Relaxed point defects in RbK2TbV2O8 (P-3m1)

Each is one defect in a periodic cell, named by the atoms that it adds and removes. Nearby atoms may have rearranged, and its site needn't be the most stable one. Unless it was free, the lattice is the bulk crystal's, which may come from another functional.

Rb in place of one O atom (K8O31Rb5Tb4V8, charge +2, atomic moments summing to 0.8 μB), loosely relaxed in r2SCAN:
56
Lattice="-5.9538 0 7.6366 -5.9538 0 -7.6366 0 -10.3124 0" pbc="T T T"
Rb -5.939 -0.22 -7.611
O -6.03 -3.305 -7.385
V -6.05 -3.408 -5.718
K -5.962 -7 -5.562
O -7.461 -9.398 -5.266
O -4.375 -9.381 -5.283
O -7.505 -4.169 -5.206
O -4.709 -4.332 -5.107
O -5.97 -1.816 -5.054
Tb -5.923 -10.297 -3.862
O -2.919 -3.325 -2.575
O -4.325 -0.871 -2.552
V -5.789 -6.845 -2.526
O -7.238 -5.94 -2.528
O -8.909 -3.301 -2.513
O -7.472 -0.852 -2.476
O -5.871 -8.536 -2.426
O -4.307 -6.046 -2.353
K -5.903 -3.321 -2.417
K -8.948 -8.644 -2.332
K -2.852 -8.643 -2.292
V -8.866 -1.688 -1.858
V -2.965 -1.725 -1.886
O -8.849 -1.782 -0.197
O -3.064 -1.79 -0.229
Rb -2.795 -4.964 -0.052
Rb -9.608 -4.662 -0.08
Rb -5.842 -0.188 -0.002
O -5.788 -3.483 0.205
O -8.521 -8.615 0.257
O -3.229 -8.515 0.268
Rb -6.918 -6.246 0.254
V -8.854 -8.579 1.897
V -2.977 -8.582 1.909
V -5.968 -3.426 1.861
O -7.475 -4.209 2.251
O -8.945 -6.906 2.355
K -2.993 -1.665 2.401
K -8.922 -1.649 2.412
O -5.962 -1.81 2.504
O -2.92 -6.973 2.559
O -4.696 -4.352 2.591
O -4.327 -9.397 2.65
O -7.513 -9.293 2.733
K -5.718 -7.057 2.819
Tb -8.893 -5.105 3.709
Tb -2.991 -5.112 3.81
Tb -5.925 -0.022 3.92
O -7.237 -6.052 4.883
O -4.452 -6.125 5.191
K -5.971 -3.368 5.213
O -4.349 -0.886 5.233
O -5.917 -8.51 5.331
O -7.463 -0.921 5.255
V -5.946 -6.82 5.747
O -6.122 -6.482 7.356

K in place of one O atom (K9O31Rb4Tb4V8, charge +1), loosely relaxed in r2SCAN:
56
Lattice="-5.9538 0 7.6366 -5.9538 0 -7.6366 0 -10.3124 0" pbc="T T T"
O -6.028 -3.272 -7.425
V -6.003 -3.385 -5.754
K -5.948 -6.981 -5.504
O -4.361 -9.406 -5.316
O -7.478 -9.425 -5.25
O -7.403 -4.22 -5.189
O -4.589 -4.229 -5.2
O -5.975 -1.798 -5.083
Tb -3.016 -5.153 -3.867
Tb -5.909 -10.251 -3.848
Tb -8.843 -5.154 -3.797
O -8.926 -3.268 -2.571
O -2.904 -3.318 -2.572
O -4.321 -0.888 -2.566
O -7.471 -0.851 -2.49
K -8.903 -8.602 -2.358
O -5.873 -8.561 -2.427
V -5.867 -6.836 -2.353
K -5.903 -3.358 -2.382
K -2.921 -8.592 -2.339
O -7.377 -5.962 -2.298
O -4.377 -5.968 -2.319
V -8.869 -1.674 -1.878
V -2.959 -1.721 -1.886
Rb -9.622 -4.662 -0.171
O -8.832 -1.798 -0.215
O -3.081 -1.785 -0.228
Rb -2.836 -5.005 -0.036
Rb -0.015 -0.173 0.016
Rb -5.857 -0.125 -0.006
O -8.549 -8.567 0.224
O -3.123 -8.553 0.236
O -5.87 -3.562 0.228
K -7.136 -6.17 0.346
V -8.847 -8.596 1.869
V -2.97 -8.602 1.888
V -5.923 -3.477 1.892
O -8.913 -6.941 2.393
O -7.356 -4.314 2.413
K -8.907 -1.693 2.413
K -2.975 -1.702 2.408
O -2.924 -6.989 2.539
O -4.562 -4.331 2.537
O -5.939 -1.847 2.525
O -4.355 -9.404 2.58
O -7.499 -9.354 2.654
K -5.727 -6.98 2.761
Tb -5.92 -0.025 3.894
O -7.311 -6.089 4.965
O -4.526 -6.068 5.098
K -5.998 -3.4 5.16
O -7.463 -0.905 5.249
O -4.347 -0.845 5.24
O -5.905 -8.508 5.28
V -5.953 -6.828 5.735
O -6.02 -6.535 7.363

K in place of one O atom (K9O31Rb4Tb4V8, charge +3), loosely relaxed in r2SCAN:
56
Lattice="-5.9538 0 7.6366 -5.9538 0 -7.6366 0 -10.3124 0" pbc="T T T"
O -6.037 -3.431 -7.29
V -5.917 -3.443 -5.627
O -4.51 -9.415 -5.357
K -6.016 -7.03 -5.258
O -4.365 -4.045 -5.119
O -6.11 -1.806 -5.073
O -7.103 -4.503 -4.945
Tb -8.814 -5.179 -3.766
Tb -5.643 -0.157 -3.733
O -5.68 -8.509 -2.661
O -7.44 -0.748 -2.57
O -4.391 -6.085 -2.451
O -8.672 -3.352 -2.515
O -2.828 -3.388 -2.474
O -4.231 -0.938 -2.404
K -5.809 -3.559 -2.297
K -2.688 -8.701 -2.19
K -8.874 -8.612 -2.242
O -7.065 -6.283 -2.01
V -8.789 -1.694 -1.995
V -5.566 -7.076 -1.769
V -2.806 -1.788 -1.829
O -8.87 -1.675 -0.33
O -2.806 -1.872 -0.183
O -4.971 -7.47 -0.065
O -11.714 -6.775 -0.125
Rb -9.62 -4.598 -0.149
Rb -11.748 -0.277 -0.043
Rb -6.155 -0.261 -0.004
Rb -2.688 -4.859 0.057
O -8.484 -8.632 0.349
O -5.777 -3.718 0.31
O -2.481 -8.893 0.516
K -7.273 -6.125 0.561
V -3.751 -8.137 1.234
V -8.932 -8.63 1.957
V -5.769 -3.477 1.959
O -4.594 -9.267 2.222
O -3.17 -6.903 2.288
K -8.769 -1.758 2.338
K -2.967 -1.434 2.32
O -5.947 -1.809 2.411
O -8.943 -6.972 2.495
O -7.109 -4.386 2.616
O -4.307 -4.104 2.649
O -7.692 -9.443 2.846
K -5.925 -6.924 2.951
Tb -8.819 -5.161 3.828
Tb -5.901 -0.019 3.826
O -4.257 -0.972 4.976
O -7.258 -6.137 5.222
O -4.434 -6.095 5.176
K -5.904 -3.43 5.223
O -7.339 -0.99 5.223
O -5.79 -8.548 5.267
V -5.831 -6.905 5.869

K in place of one O atom (K9O31Rb4Tb4V8, charge +2, atomic moments summing to 0.8 μB), loosely relaxed in r2SCAN:
56
Lattice="-5.9538 0 7.6366 -5.9538 0 -7.6366 0 -10.3124 0" pbc="T T T"
O -6.088 -3.35 -7.394
V -6.021 -3.433 -5.725
O -4.363 -9.392 -5.368
K -5.937 -6.94 -5.381
O -7.476 -9.417 -5.331
O -4.599 -4.267 -5.175
O -7.4 -4.273 -5.131
O -5.987 -1.83 -5.095
Tb -5.916 -10.298 -3.934
Tb -8.912 -5.139 -3.783
O -2.935 -3.326 -2.554
O -4.325 -0.861 -2.598
O -5.869 -8.509 -2.548
O -8.875 -3.286 -2.54
O -7.457 -0.828 -2.512
K -8.952 -8.633 -2.352
O -4.409 -6.011 -2.414
K -5.901 -3.328 -2.405
K -2.862 -8.639 -2.344
O -7.314 -5.994 -2.324
V -5.848 -6.861 -2.169
V -8.848 -1.67 -1.897
V -2.973 -1.71 -1.905
Rb -9.666 -4.623 -0.162
O -8.834 -1.758 -0.234
O -3.095 -1.738 -0.248
Rb -2.781 -5.011 -0.02
Rb -5.848 -0.152 -0.025
O -8.448 -8.518 0.232
O -3.242 -8.419 0.235
O -5.818 -3.635 0.202
K -7.21 -6.107 0.426
V -8.836 -8.576 1.863
V -2.984 -8.572 1.874
V -5.911 -3.465 1.86
O -8.918 -6.926 2.41
O -7.364 -4.278 2.372
O -5.94 -1.824 2.441
K -8.895 -1.671 2.386
K -2.974 -1.685 2.378
O -4.344 -9.397 2.582
O -2.911 -6.996 2.606
O -4.578 -4.306 2.576
O -7.52 -9.334 2.691
K -5.733 -7.018 2.794
Tb -8.892 -5.11 3.749
Tb -5.916 -0.036 3.874
O -7.308 -6.079 5.015
O -4.516 -6.084 5.172
K -5.994 -3.38 5.18
O -7.462 -0.929 5.219
O -4.339 -0.885 5.193
O -5.908 -8.516 5.27
V -5.956 -6.852 5.78
O -6.037 -6.634 7.421
Rb -5.955 -0.202 7.62

K in place of one Tb atom (K9O32Rb4Tb3V8, charge -2), relaxed in r2SCAN:
56
Lattice="-5.9538 0 7.6366 -5.9538 0 -7.6366 0 -10.3124 0" pbc="T T T"
O -5.957 -3.859 -7.545
V -5.955 -3.603 -5.893
O -7.61 -9.347 -5.502
O -4.31 -9.34 -5.518
O -5.955 -1.962 -5.483
K -5.956 -7.024 -5.184
O -7.375 -4.325 -5.159
O -4.533 -4.325 -5.162
Tb -2.981 -5.16 -3.823
K -5.951 -0.006 -3.824
K -8.795 -8.655 -2.498
K -3.106 -8.655 -2.497
O -7.377 -5.995 -2.482
O -4.535 -5.989 -2.481
O -9 -3.357 -2.498
O -2.908 -3.358 -2.5
K -5.955 -3.296 -2.46
O -5.95 -8.358 -2.17
O -7.603 -0.978 -2.136
O -4.304 -0.978 -2.136
V -5.954 -6.718 -1.752
V -9.042 -1.773 -1.747
V -2.866 -1.775 -1.745
O -5.955 -6.471 -0.099
O -9.25 -1.896 -0.091
O -2.661 -1.901 -0.089
Rb -5.956 -10.267 -0.005
Rb -8.93 -5.161 -0.004
Rb -2.976 -5.161 -0.004
O -8.612 -8.415 0.08
O -3.283 -8.416 0.079
O -5.958 -3.332 0.181
V -8.823 -8.545 1.735
V -3.089 -8.544 1.737
V -5.956 -3.415 1.842
O -7.508 -9.439 2.467
O -4.416 -9.43 2.457
O -8.867 -6.963 2.493
O -3.046 -6.962 2.492
K -5.956 -6.853 2.451
O -7.36 -4.238 2.457
O -4.551 -4.239 2.456
O -5.955 -1.815 2.507
K -9.063 -1.663 2.485
K -2.846 -1.663 2.487
Tb -2.975 -5.159 3.815
Tb -5.956 -0.002 3.813
O -5.954 -8.5 5.118
O -7.36 -6.081 5.175
O -4.551 -6.078 5.175
K -5.955 -3.466 5.18
O -7.5 -0.884 5.163
O -4.405 -0.881 5.157
V -5.955 -6.902 5.789
O -5.955 -6.993 7.45
Rb -5.959 -0.048 7.629

Tb in place of one O atom (K8O31Rb4Tb5V8, charge +1, atomic moments summing to 1.9 μB), loosely relaxed in r2SCAN:
56
Lattice="-5.9538 0 7.6366 -5.9538 0 -7.6366 0 -10.3124 0" pbc="T T T"
V -6.056 -3.418 -5.693
O -4.446 -9.377 -5.301
K -5.913 -6.96 -5.349
O -4.552 -4.168 -5.25
O -7.547 -9.526 -5.152
O -6.044 -1.819 -5.067
O -7.346 -4.337 -4.997
Tb -5.905 -10.273 -3.832
Tb -8.846 -5.252 -3.654
O -2.844 -3.333 -2.685
O -4.538 -5.918 -2.621
O -8.976 -3.286 -2.579
O -4.305 -0.903 -2.561
K -8.937 -8.69 -2.356
K -2.964 -8.629 -2.384
O -6.01 -8.542 -2.449
K -5.891 -3.378 -2.373
O -7.445 -0.917 -2.439
V -5.917 -6.851 -2.105
V -2.935 -1.763 -1.919
V -8.893 -1.689 -1.9
O -7.578 -5.925 -1.838
O -3.039 -1.865 -0.264
Rb -9.837 -4.543 -0.229
O -8.942 -1.802 -0.231
Rb -2.878 -5.126 -0.026
Rb -5.866 -0.098 -0.015
Rb -0.156 -0.126 0.03
O -8.197 -8.357 0.163
O -5.556 -3.6 0.213
O -2.931 -8.564 0.25
Tb -7.503 -6.322 0.299
O -0.274 -3.358 0.276
V -8.87 -8.663 1.803
V -5.884 -3.636 1.838
V -2.968 -8.655 1.907
O -7.323 -4.683 1.992
O -8.871 -6.896 2.219
O -4.409 -9.486 2.45
K -3.011 -1.782 2.384
K -8.98 -1.672 2.393
O -7.562 -9.502 2.647
O -6.105 -2.062 2.561
O -2.926 -7.075 2.66
O -4.587 -4.42 2.667
K -5.704 -7.063 2.763
Tb -8.932 -5.186 3.677
Tb -5.973 -0.089 3.81
O -7.364 -6.121 4.996
O -5.954 -8.561 5.196
O -4.587 -6.123 5.177
K -6 -3.403 5.164
O -4.33 -0.839 5.152
O -7.442 -0.931 5.263
V -6.016 -6.918 5.758
O -6.089 -6.759 7.41

Tb in place of one O atom (K8O31Rb4Tb5V8, charge +3), loosely relaxed in r2SCAN:
56
Lattice="-5.9538 0 7.6366 -5.9538 0 -7.6366 0 -10.3124 0" pbc="T T T"
V -6.05 -3.488 -5.656
O -4.318 -9.286 -5.516
O -7.457 -9.541 -5.412
K -5.972 -6.972 -5.372
O -4.599 -4.365 -5.249
O -7.393 -4.353 -5.011
O -5.934 -1.893 -5.014
Tb -5.936 -10.279 -3.939
Tb -3.054 -5.17 -3.798
Tb -8.876 -5.223 -3.647
O -2.965 -3.276 -2.729
O -4.263 -0.748 -2.683
O -6.039 -8.46 -2.599
O -8.87 -3.296 -2.539
O -7.449 -0.837 -2.528
O -4.56 -5.978 -2.395
K -8.991 -8.685 -2.313
K -2.942 -8.619 -2.26
K -5.887 -3.29 -2.241
V -6.016 -6.828 -2.112
V -2.992 -1.697 -1.979
V -8.851 -1.676 -1.932
O -7.539 -5.954 -1.813
O -3.268 -1.822 -0.345
O -8.864 -1.744 -0.263
Rb -9.88 -4.53 -0.25
Rb -5.796 -10.283 -0.074
Rb -2.846 -5.212 0.037
O -8.191 -8.225 0.184
O -5.901 -4.301 0.235
O -3.197 -8.296 0.322
O -0.275 -3.369 0.318
Tb -7.431 -6.062 0.429
V -8.751 -8.563 1.79
V -2.955 -8.645 1.928
V -5.917 -3.701 1.855
O -8.675 -6.897 2.321
O -7.349 -4.601 2.32
O -6.045 -2.033 2.281
K -2.967 -1.78 2.292
K -8.953 -1.705 2.345
O -4.339 -9.536 2.515
O -7.529 -9.457 2.569
O -4.583 -4.389 2.667
K -5.629 -7.101 2.771
O -2.858 -7.149 2.836
Tb -5.921 -0.13 3.817
O -5.955 -8.56 5.099
O -7.428 -6.125 5.11
O -4.346 -0.915 5.135
O -4.636 -6.068 5.164
K -6.089 -3.438 5.194
O -7.428 -0.958 5.255
V -6.027 -6.936 5.745
O -6.025 -6.88 7.398
Rb -5.946 -0.231 7.592

Tb in place of one O atom (K8O31Rb4Tb5V8, charge +2, atomic moments summing to 0.9 μB), loosely relaxed in r2SCAN:
56
Lattice="-5.9538 0 7.6366 -5.9538 0 -7.6366 0 -10.3124 0" pbc="T T T"
V -6.046 -3.474 -5.672
O -4.336 -9.297 -5.485
O -7.464 -9.549 -5.398
K -5.95 -6.962 -5.345
O -4.569 -4.305 -5.266
O -7.359 -4.363 -4.993
O -5.959 -1.875 -5.041
Tb -5.93 -10.265 -3.93
Tb -3.044 -5.169 -3.818
Tb -8.834 -5.25 -3.613
O -2.949 -3.287 -2.687
O -4.261 -0.773 -2.683
O -6.093 -8.488 -2.617
O -8.884 -3.286 -2.554
O -4.586 -5.918 -2.473
O -7.449 -0.853 -2.52
K -8.976 -8.668 -2.311
K -2.971 -8.61 -2.306
K -5.894 -3.322 -2.248
V -5.995 -6.846 -2.074
V -2.983 -1.7 -1.962
V -8.859 -1.676 -1.93
O -7.633 -5.92 -1.765
Rb -9.903 -4.563 -0.276
O -3.24 -1.789 -0.321
O -8.884 -1.745 -0.26
Rb -5.818 -10.256 -0.078
Rb -2.888 -5.235 0.042
O -8.201 -8.277 0.188
O -5.864 -4.267 0.24
O -3.155 -8.347 0.291
O -0.293 -3.367 0.302
Tb -7.39 -6.074 0.386
V -8.765 -8.565 1.796
V -2.952 -8.65 1.911
V -5.888 -3.691 1.868
O -8.699 -6.9 2.322
O -6.029 -2.014 2.321
K -2.972 -1.798 2.319
K -8.944 -1.724 2.347
O -7.3 -4.599 2.359
O -4.344 -9.525 2.504
O -7.536 -9.462 2.591
O -4.529 -4.365 2.664
K -5.639 -7.085 2.761
O -2.858 -7.138 2.788
Tb -5.928 -0.133 3.799
O -5.961 -8.567 5.12
O -7.456 -6.147 5.137
O -4.672 -6.071 5.119
O -4.344 -0.9 5.128
K -6.081 -3.456 5.171
O -7.424 -0.962 5.252
V -6.036 -6.941 5.751
O -5.985 -6.861 7.406
Rb -5.948 -0.221 7.594

Tb in place of one K atom (K7O32Rb4Tb5V8, charge +2), loosely relaxed in r2SCAN:
56
Lattice="-5.9538 0 7.6366 -5.9538 0 -7.6366 0 -10.3124 0" pbc="T T T"
O -5.951 -6.611 -7.577
Rb -5.951 -0.171 -7.539
O -5.942 -3.139 -7.416
V -5.952 -3.407 -5.792
Tb -5.954 -6.418 -5.354
O -7.271 -4.476 -5.323
O -4.643 -4.483 -5.307
O -7.491 -9.482 -5.094
O -4.441 -9.454 -5.089
O -5.95 -1.935 -4.913
Tb -5.958 -0.014 -3.681
O -7.273 -6.214 -2.951
O -4.598 -6.235 -2.92
O -8.872 -3.367 -2.646
O -3.043 -3.364 -2.646
O -7.529 -0.908 -2.371
O -4.382 -0.902 -2.369
K -5.956 -3.415 -2.35
K -8.941 -8.657 -2.218
K -2.966 -8.657 -2.214
O -5.962 -8.588 -2.234
V -5.95 -6.875 -2.035
V -8.941 -1.78 -1.882
V -2.97 -1.778 -1.882
O -5.963 -6.38 -0.449
O -8.976 -1.96 -0.234
O -2.926 -1.96 -0.235
Rb -8.797 -4.977 -0.089
Rb -3.118 -4.983 -0.093
Rb -5.96 -0.107 0.076
O -5.952 -3.186 0.245
O -8.78 -8.86 0.364
O -3.156 -8.854 0.369
V -5.953 -3.324 1.889
V -9.028 -8.559 1.972
V -2.89 -8.562 1.976
K -5.962 -6.843 2.133
O -9.443 -6.865 2.239
O -2.45 -6.873 2.241
O -7.36 -4.221 2.41
O -4.552 -4.233 2.411
K -3.007 -1.652 2.384
K -8.899 -1.645 2.385
O -5.948 -1.721 2.597
O -7.59 -9.028 2.851
O -4.328 -9.009 2.863
Tb -8.835 -5.181 3.748
Tb -3.068 -5.182 3.744
Tb -5.955 -10.193 3.955
O -7.343 -6.107 5.215
O -4.546 -6.117 5.219
K -5.954 -3.375 5.241
O -7.522 -0.919 5.182
O -4.389 -0.918 5.188
O -5.954 -8.487 5.556
V -5.948 -6.827 5.961

Tb in place of one K atom (K7O32Rb4Tb5V8, charge +1, atomic moments summing to 0.9 μB), loosely relaxed in r2SCAN:
56
Lattice="-5.9538 0 7.6366 -5.9538 0 -7.6366 0 -10.3124 0" pbc="T T T"
O -5.943 -6.724 -7.535
Rb -5.961 -0.097 -7.508
O -5.95 -3.282 -7.429
V -5.948 -3.454 -5.78
O -7.271 -4.588 -5.257
Tb -5.921 -6.556 -5.205
O -4.62 -4.583 -5.248
O -7.359 -8.905 -4.996
O -4.617 -8.845 -5.014
O -5.951 -1.898 -4.942
Tb -5.96 -10.23 -3.742
O -7.272 -6.468 -3.217
O -4.609 -6.456 -3.185
O -8.83 -3.363 -2.607
O -3.067 -3.357 -2.598
O -7.578 -0.844 -2.526
O -4.319 -0.836 -2.54
K -5.949 -3.428 -2.351
K -8.947 -8.645 -2.214
K -2.954 -8.64 -2.209
O -5.954 -8.689 -2.062
V -5.953 -6.962 -2.102
V -8.912 -1.762 -1.891
V -2.995 -1.755 -1.885
O -5.979 -6.141 -0.646
O -8.809 -1.899 -0.239
O -3.114 -1.891 -0.234
Rb -8.834 -4.89 -0.037
Rb -3.052 -4.9 -0.032
Rb -5.943 -0.228 0.07
O -5.959 -3.186 0.268
O -8.891 -8.972 0.383
O -3.028 -8.967 0.37
K -5.959 -6.778 1.939
V -5.949 -3.304 1.92
V -8.964 -8.522 1.977
V -2.984 -8.53 1.969
O -8.711 -6.821 2.159
O -3.236 -6.829 2.166
K -8.889 -1.677 2.398
K -3.01 -1.67 2.406
O -7.348 -4.168 2.485
O -4.529 -4.14 2.475
O -5.965 -1.705 2.611
O -4.257 -9.368 2.819
O -7.712 -9.356 2.863
Tb -3.044 -5.208 3.748
Tb -8.847 -5.195 3.766
Tb -5.964 -10.237 3.992
K -5.949 -3.418 5.24
O -7.351 -6.065 5.316
O -4.533 -6.069 5.319
O -7.47 -0.976 5.299
O -4.431 -0.975 5.278
O -5.945 -8.476 5.499
V -5.944 -6.824 6.005

Tb in place of one V atom (K8O32Rb4Tb5V7, charge -2), loosely relaxed in r2SCAN:
56
Lattice="-5.9538 0 7.6366 -5.9538 0 -7.6366 0 -10.3124 0" pbc="T T T"
O -5.911 -3.691 -7.424
V -5.952 -3.415 -5.772
O -7.473 -9.321 -5.55
O -5.932 -1.726 -5.449
K -5.78 -6.96 -5.162
O -7.399 -4.104 -5.086
O -4.157 -9.293 -5.048
O -4.578 -4.147 -5.005
Tb -5.802 -10.176 -4.029
Tb -8.835 -5.183 -3.677
Tb -3.023 -5.182 -3.715
O -7.554 -1.016 -2.832
O -4.39 -1.089 -2.687
K -3.008 -8.566 -2.636
O -6.027 -8.72 -2.49
K -8.848 -8.591 -2.399
K -5.899 -3.537 -2.385
O -9.064 -3.343 -2.435
O -7.407 -5.916 -2.333
O -2.814 -3.368 -2.319
O -4.289 -5.994 -2.243
V -8.896 -1.68 -1.982
V -2.964 -1.699 -1.919
Tb -5.944 -7.009 -1.299
O -8.651 -1.582 -0.326
O -3.074 -1.492 -0.261
O -0.25 -6.959 -0.187
Rb -11.785 -10.215 -0.102
Rb -5.924 -0.229 -0.131
Rb -2.679 -5.156 0.031
O -9.492 -8.647 0.137
Rb -8.969 -4.993 0.079
O -3.483 -8.276 0.159
O -5.916 -3.795 0.238
O -7.17 -7.606 0.547
V -8.589 -8.348 1.519
V -3.016 -8.497 1.773
V -5.933 -3.5 1.895
O -7.461 -9.515 2.345
O -5.78 -1.812 2.333
K -2.907 -1.65 2.343
K -8.937 -1.523 2.295
O -8.938 -6.864 2.445
O -2.921 -6.945 2.534
O -4.26 -9.389 2.582
K -5.886 -6.842 2.642
O -4.629 -4.354 2.642
O -7.407 -4.079 2.563
Tb -5.971 -0.002 3.706
O -7.201 -6.005 5.049
O -5.971 -8.504 5.087
O -7.51 -0.892 5.077
K -5.924 -3.434 5.217
O -4.404 -0.877 5.151
O -4.462 -6.139 5.328
V -5.938 -6.914 5.803

Tb in place of one V atom (K8O32Rb4Tb5V7, charge -1, atomic moments summing to 0.9 μB), loosely relaxed in r2SCAN:
56
Lattice="-5.9538 0 7.6366 -5.9538 0 -7.6366 0 -10.3124 0" pbc="T T T"
O -5.897 -3.701 -7.429
V -5.94 -3.437 -5.777
O -7.515 -9.333 -5.569
O -5.933 -1.742 -5.461
O -4.229 -9.277 -5.191
K -5.799 -6.927 -5.17
O -7.38 -4.133 -5.091
O -4.555 -4.162 -5.021
Tb -5.924 -10.22 -4.046
Tb -8.82 -5.193 -3.666
Tb -2.995 -5.14 -3.701
O -7.565 -0.989 -2.873
O -4.372 -1.038 -2.786
O -5.974 -8.702 -2.569
K -2.984 -8.554 -2.604
K -5.892 -3.54 -2.383
O -9.035 -3.334 -2.439
O -4.26 -6.005 -2.266
O -7.373 -5.917 -2.327
O -2.84 -3.35 -2.312
K -8.866 -8.573 -2.229
V -8.874 -1.681 -1.981
V -2.982 -1.672 -1.962
Tb -5.886 -7.011 -1.346
O -8.554 -1.602 -0.342
O -3.128 -1.414 -0.315
O -0.249 -6.967 -0.184
Rb -5.863 -0.254 -0.149
Rb -2.671 -5.158 0.036
Rb -8.944 -4.903 0.075
O -3.556 -8.232 0.165
O -5.873 -3.789 0.248
O -9.619 -8.861 0.359
O -7.285 -7.69 0.447
V -8.496 -8.325 1.573
V -3.053 -8.487 1.77
V -5.912 -3.488 1.903
O -5.804 -1.791 2.334
K -2.924 -1.692 2.297
K -8.934 -1.524 2.253
O -7.487 -9.445 2.472
O -8.858 -6.899 2.51
O -2.94 -6.949 2.548
O -7.381 -4.104 2.55
O -4.301 -9.375 2.566
K -5.87 -6.805 2.625
O -4.601 -4.316 2.662
Tb -5.916 -0.02 3.76
O -7.175 -5.99 5.047
O -5.946 -8.5 5.097
O -7.501 -0.896 5.07
K -5.915 -3.44 5.225
O -4.399 -0.875 5.209
O -4.431 -6.142 5.365
V -5.924 -6.907 5.811
Rb -6.031 -10.288 7.488

V in place of one O atom (K8O31Rb4Tb4V9, charge +1, atomic moments summing to 3.6 μB), loosely relaxed in r2SCAN:
56
Lattice="-5.9538 0 7.6366 -5.9538 0 -7.6366 0 -10.3124 0" pbc="T T T"
O -5.936 -3.796 -7.29
V -5.953 -3.478 -5.651
O -6.04 -1.778 -5.368
O -7.534 -9.394 -5.307
K -5.89 -6.868 -5.273
O -4.386 -9.392 -5.239
O -7.309 -4.299 -4.908
O -4.494 -4.077 -4.928
Tb -5.95 -0.021 -3.96
Tb -8.939 -5.213 -3.747
Tb -2.908 -5.145 -3.695
K -8.988 -8.958 -2.811
O -4.393 -1.053 -2.697
O -7.545 -1.006 -2.693
O -5.935 -8.626 -2.508
K -2.95 -8.625 -2.459
O -4.59 -5.994 -2.485
O -8.956 -3.428 -2.376
K -5.878 -3.486 -2.311
O -2.86 -3.393 -2.261
O -10.019 -6.301 -1.975
V -8.939 -1.735 -1.967
V -5.907 -7.001 -1.912
V -2.976 -1.693 -1.916
V -8.4 -6.907 -0.911
O -6.646 -6.567 -0.341
O -8.885 -1.561 -0.305
O -3.056 -1.413 -0.281
O -0.212 -7.145 -0.24
Rb -5.921 -0.226 -0.106
O -9.026 -8.387 0.053
O -3.073 -8.345 0.126
Rb -2.746 -5.263 0.055
Rb -8.993 -4.294 0.305
O -5.913 -3.508 0.3
V -3.007 -8.561 1.771
V -8.948 -8.523 1.806
V -5.914 -3.466 1.958
K -6 -6.879 2.242
O -7.534 -9.416 2.325
O -4.394 -9.44 2.339
K -2.972 -1.724 2.302
O -5.856 -1.813 2.45
K -8.926 -1.585 2.388
O -3.027 -7.003 2.565
O -8.928 -6.943 2.551
O -7.388 -4.13 2.578
O -4.564 -4.35 2.658
Tb -5.987 -10.29 3.696
O -5.82 -8.462 4.994
O -6.986 -5.926 5.038
O -4.41 -0.974 5.031
O -7.539 -0.886 5.042
K -5.964 -3.333 5.344
V -5.776 -6.92 5.806
Rb -5.987 -10.2 7.534

V in place of one O atom (K8O31Rb4Tb4V9, charge +3, atomic moments summing to 1.8 μB), loosely relaxed in r2SCAN:
56
Lattice="-5.9538 0 7.6366 -5.9538 0 -7.6366 0 -10.3124 0" pbc="T T T"
O -5.913 -3.829 -7.281
V -5.923 -3.499 -5.649
O -7.517 -9.391 -5.353
O -5.985 -1.794 -5.374
O -4.355 -9.376 -5.275
K -5.935 -6.874 -5.309
O -7.286 -4.307 -4.902
O -4.471 -4.121 -4.929
Tb -5.974 -0.059 -3.987
Tb -2.917 -5.113 -3.674
K -8.939 -8.989 -2.829
O -7.514 -1.01 -2.705
O -4.371 -0.986 -2.716
O -6.005 -8.579 -2.525
O -4.728 -5.987 -2.513
K -2.959 -8.664 -2.361
O -8.91 -3.438 -2.343
K -5.867 -3.401 -2.306
O -2.893 -3.387 -2.279
V -8.91 -1.736 -1.977
V -5.98 -6.993 -1.903
O -9.933 -6.294 -1.91
V -2.968 -1.674 -1.944
V -8.566 -6.907 -0.808
O -6.873 -6.546 -0.364
O -8.875 -1.51 -0.325
O -3.034 -1.381 -0.315
Rb -5.896 -0.264 -0.115
O -8.952 -8.462 0.032
Rb -2.746 -5.197 0.085
O -3.143 -8.202 0.169
Rb -8.949 -4.198 0.328
O -5.983 -3.572 0.308
V -8.926 -8.551 1.832
V -3.008 -8.534 1.79
V -5.935 -3.475 1.96
K -5.943 -6.873 2.219
O -7.538 -9.389 2.339
O -4.386 -9.437 2.343
K -2.964 -1.709 2.255
O -5.901 -1.81 2.409
K -8.914 -1.6 2.393
O -8.907 -6.993 2.535
O -4.546 -4.328 2.622
O -7.37 -4.181 2.63
O -3.005 -7.023 2.677
Tb -5.933 -0.029 3.699
Tb -2.997 -5.139 3.84
O -5.765 -8.427 4.953
O -4.382 -0.995 4.998
O -7.522 -0.884 5.016
O -6.982 -5.947 5.097
K -5.972 -3.323 5.371
V -5.771 -6.945 5.804
O -6.14 -7.242 7.373
Rb -6.002 -0.001 7.507
